Relaxed structures: Fm-3m KH(100) on R3m MoS2(0001)

5 cells of KH(100) on 9 of MoS2(0001), with [001] along [10-10]; the film is strained by +1.7% and −2.1% in the plane and +0.3% along its normal. The learned potential PET-MAD placed the film on the substrate, for up to three pairs of terminations. DFT then relaxed up to 6 Å on each side of the interface, with the rest of the substrate held and the rest of the film rigid, and the same atoms of each slab alone.

The interface (35 H, 35 K, 36 Mo and 72 S atoms), relaxed in r2SCAN+rVV10:
178
Lattice="0 5.5037 0 -14.299 -2.7519 0 0 0 56" pbc="T T F"
S -12.712 -1.825 7.089
S -9.535 -1.825 7.089
S -11.123 0.926 7.089
S -7.946 0.926 7.089
S -4.768 0.926 7.089
S -1.591 0.926 7.089
S -6.357 3.678 7.089
S -3.18 3.678 7.089
S -0.002 3.678 7.089
Mo -12.713 0.009 8.644
Mo -9.535 0.008 8.644
Mo -6.358 0.008 8.644
Mo -3.18 0.009 8.644
Mo -0.003 0.009 8.644
Mo -11.124 2.76 8.644
Mo -7.946 2.76 8.644
Mo -4.769 2.76 8.644
Mo -1.591 2.76 8.644
S -12.712 -1.824 10.198
S -9.535 -1.824 10.198
S -11.123 0.928 10.198
S -7.946 0.927 10.198
S -4.768 0.927 10.198
S -1.591 0.928 10.198
S -6.357 3.679 10.198
S -3.179 3.679 10.198
S -0.002 3.679 10.198
S -12.71 0 13.233
S -9.533 0 13.233
S -6.355 0 13.233
S -3.178 0 13.233
S 0 0 13.233
S -11.121 2.752 13.233
S -7.944 2.752 13.233
S -4.766 2.752 13.233
S -1.589 2.752 13.233
Mo -11.121 -0.917 14.787
Mo -7.944 -0.917 14.787
Mo -4.766 -0.917 14.787
Mo -12.71 1.835 14.787
Mo -9.533 1.835 14.787
Mo -6.355 1.835 14.787
Mo -3.178 1.835 14.787
Mo 0 1.835 14.787
Mo -1.589 4.586 14.787
S -12.71 0 16.342
S -9.533 0 16.342
S -6.355 0 16.342
S -3.178 0 16.342
S 0 0 16.342
S -11.121 2.752 16.342
S -7.944 2.752 16.342
S -4.766 2.752 16.342
S -1.589 2.752 16.342
S -11.121 -0.917 19.435
S -7.944 -0.917 19.435
S -4.766 -0.917 19.435
S -12.71 1.835 19.435
S -9.533 1.835 19.435
S -6.355 1.835 19.435
S -3.178 1.835 19.435
S 0 1.835 19.435
S -1.589 4.586 19.435
Mo -12.71 -1.835 20.989
Mo -9.533 -1.835 20.989
Mo -11.121 0.917 20.989
Mo -7.944 0.917 20.989
Mo -4.766 0.917 20.989
Mo -1.589 0.917 20.989
Mo -6.355 3.669 20.989
Mo -3.178 3.669 20.989
Mo 0 3.669 20.989
S -11.121 -0.917 22.545
S -7.944 -0.917 22.545
S -4.766 -0.917 22.545
S -12.71 1.835 22.545
S -9.533 1.835 22.545
S -6.355 1.835 22.545
S -3.178 1.835 22.545
S 0 1.835 22.545
S -1.589 4.586 22.545
S -12.707 -1.852 25.66
S -14.294 0.9 25.657
S -11.117 0.9 25.66
S -7.942 0.9 25.659
S -4.764 0.899 25.656
S -1.586 0.9 25.655
S -9.53 3.651 25.661
S -6.353 3.652 25.659
S -3.173 3.652 25.654
Mo -12.705 -0.017 27.214
Mo -9.529 -0.018 27.214
Mo -6.353 -0.016 27.212
Mo -3.175 -0.018 27.209
Mo -11.119 2.733 27.217
Mo -7.94 2.733 27.216
Mo -4.76 2.734 27.21
Mo -1.585 2.734 27.21
Mo 0 5.486 27.212
S -12.71 -1.856 28.769
S -14.297 0.897 28.771
S -11.114 0.899 28.777
S -7.944 0.898 28.776
S -4.761 0.898 28.771
S -1.592 0.903 28.77
S -6.349 3.648 28.767
S -9.53 3.656 28.771
S -3.17 3.655 28.769
K -12.295 -0.498 31.855
H -9.435 -0.505 31.932
K -6.575 -0.495 31.852
H -3.717 -0.507 31.928
H -12.289 2.243 31.898
K -9.437 2.232 31.864
H -6.583 2.244 31.887
K -3.717 2.239 31.858
H -0.852 2.243 31.922
K -0.852 4.995 31.856
H -12.291 -0.514 34.706
K -9.43 -0.516 34.724
H -6.571 -0.514 34.705
K -3.712 -0.516 34.724
K -12.29 2.238 34.723
H -9.43 2.235 34.71
K -6.572 2.239 34.722
H -3.713 2.236 34.707
K -0.851 2.236 34.723
H -0.849 4.988 34.707
K -12.288 -0.517 37.535
H -9.428 -0.517 37.535
K -6.569 -0.517 37.535
H -3.709 -0.517 37.535
H -12.288 2.235 37.535
K -9.428 2.235 37.535
H -6.569 2.235 37.535
K -3.709 2.235 37.535
H -0.849 2.235 37.535
K -0.849 4.987 37.535
H -12.288 -0.517 40.354
K -9.428 -0.517 40.354
H -6.569 -0.517 40.354
K -3.709 -0.517 40.354
K -12.288 2.235 40.354
H -9.428 2.235 40.354
K -6.569 2.235 40.354
H -3.709 2.235 40.354
K -0.849 2.235 40.354
H -0.849 4.987 40.354
K -12.288 -0.517 43.173
H -9.428 -0.517 43.173
K -6.569 -0.517 43.173
H -3.709 -0.517 43.173
H -12.288 2.235 43.173
K -9.428 2.235 43.173
H -6.569 2.235 43.173
K -3.709 2.235 43.173
H -0.849 2.235 43.173
K -0.849 4.987 43.173
H -12.291 -0.513 45.988
K -9.419 -0.51 45.985
H -6.572 -0.513 45.988
K -3.699 -0.51 45.985
K -12.279 2.242 45.985
H -9.431 2.238 45.988
K -6.559 2.242 45.985
H -3.712 2.238 45.988
K -0.84 2.242 45.985
H -0.852 4.99 45.988
K -12.29 -0.518 48.804
H -9.437 -0.522 48.756
K -6.571 -0.518 48.804
H -3.717 -0.522 48.756
H -12.297 2.23 48.756
K -9.43 2.233 48.804
H -6.577 2.23 48.756
K -3.711 2.233 48.804
H -0.857 2.23 48.756
K -0.851 4.985 48.804

The strained slab of Fm-3m KH(100) alone (35 H and 35 K atoms), relaxed in r2SCAN+rVV10:
70
Lattice="0 5.5037 0 -14.299 -2.7519 0 0 0 30.24" pbc="T T F"
K -12.285 -0.517 6.686
H -9.428 -0.52 6.729
K -6.556 -0.514 6.673
H -3.71 -0.517 6.717
H -12.298 2.234 6.722
K -9.424 2.234 6.678
H -6.569 2.233 6.733
K -3.703 2.243 6.683
H -0.853 2.236 6.74
K -0.848 4.989 6.676
H -12.28 -0.518 9.498
K -9.407 -0.522 9.508
H -6.559 -0.518 9.498
K -3.695 -0.518 9.5
K -12.279 2.229 9.501
H -9.424 2.233 9.495
K -6.563 2.241 9.504
H -3.704 2.23 9.494
K -0.837 2.232 9.505
H -0.845 4.982 9.501
K -12.269 -0.531 12.298
H -9.409 -0.531 12.298
K -6.549 -0.531 12.298
H -3.689 -0.531 12.298
H -12.269 2.221 12.298
K -9.409 2.221 12.298
H -6.549 2.221 12.298
K -3.689 2.221 12.298
H -0.829 2.221 12.298
K -0.829 4.973 12.298
H -12.269 -0.531 15.117
K -9.409 -0.531 15.117
H -6.549 -0.531 15.117
K -3.689 -0.531 15.117
K -12.269 2.221 15.117
H -9.409 2.221 15.117
K -6.549 2.221 15.117
H -3.689 2.221 15.117
K -0.829 2.221 15.117
H -0.829 4.973 15.117
K -12.269 -0.531 17.936
H -9.409 -0.531 17.936
K -6.549 -0.531 17.936
H -3.689 -0.531 17.936
H -12.269 2.221 17.936
K -9.409 2.221 17.936
H -6.549 2.221 17.936
K -3.689 2.221 17.936
H -0.829 2.221 17.936
K -0.829 4.973 17.936
K -9.399 -0.523 20.748
K -3.68 -0.523 20.748
K -12.259 2.228 20.748
K -6.54 2.228 20.748
K -0.82 2.228 20.748
H -12.272 -0.527 20.751
H -6.552 -0.527 20.751
H -9.412 2.225 20.751
H -3.692 2.225 20.751
H -0.833 4.976 20.751
H -9.417 -0.535 23.519
H -3.698 -0.535 23.519
H -12.277 2.217 23.519
H -6.558 2.217 23.519
H -0.838 2.217 23.519
K -12.271 -0.532 23.567
K -6.551 -0.532 23.567
K -9.411 2.22 23.567
K -3.691 2.22 23.567
K -0.832 4.972 23.567
